Relaxed surfaces of La2C2ON4 (C2/c)

Miller indices refer to the conventional cell with roughly a = 13.5 Å, b = 6.2 Å, c = 6.1 Å, beta = 104.8°. A slab's termination, or an adsorbate's site, needn't be the most stable one. Unless it was free, the lattice is the bulk crystal's, which may come from another functional.

A (100) slab (8 C, 8 La, 16 N and 4 O atoms), relaxed in r2SCAN:
36
Lattice="6.1084 0 0 0 6.2614 0 0 0 27.6423" pbc="T T F"
N 3.953 0.821 7.936
N 0.899 5.441 7.936
C 3.207 1.629 8.463
C 0.153 4.632 8.463
N 2.459 2.411 9.076
N 5.513 3.85 9.076
La 0.055 1.319 9.227
La 3.109 4.943 9.227
O 4.56 0.144 10.627
O 1.506 6.118 10.627
N 0.459 2.427 11.698
N 3.513 3.834 11.698
La 2.909 1.332 11.875
La 5.963 4.929 11.875
C 5.948 1.75 12.521
C 2.894 4.511 12.521
N 5.321 1.03 13.287
N 2.267 5.232 13.287
N 2.509 2.101 14.356
N 5.563 4.16 14.356
C 1.881 1.38 15.121
C 4.936 4.881 15.121
La 4.921 1.798 15.768
La 1.867 4.463 15.768
N 1.262 0.703 15.944
N 4.316 5.558 15.944
O 3.27 2.987 17.015
O 0.216 3.275 17.015
La 1.666 1.812 18.415
La 4.721 4.449 18.415
N 5.371 0.72 18.566
N 2.317 5.542 18.566
C 4.623 1.501 19.179
C 1.568 4.76 19.179
N 3.876 2.31 19.706
N 0.822 3.952 19.706
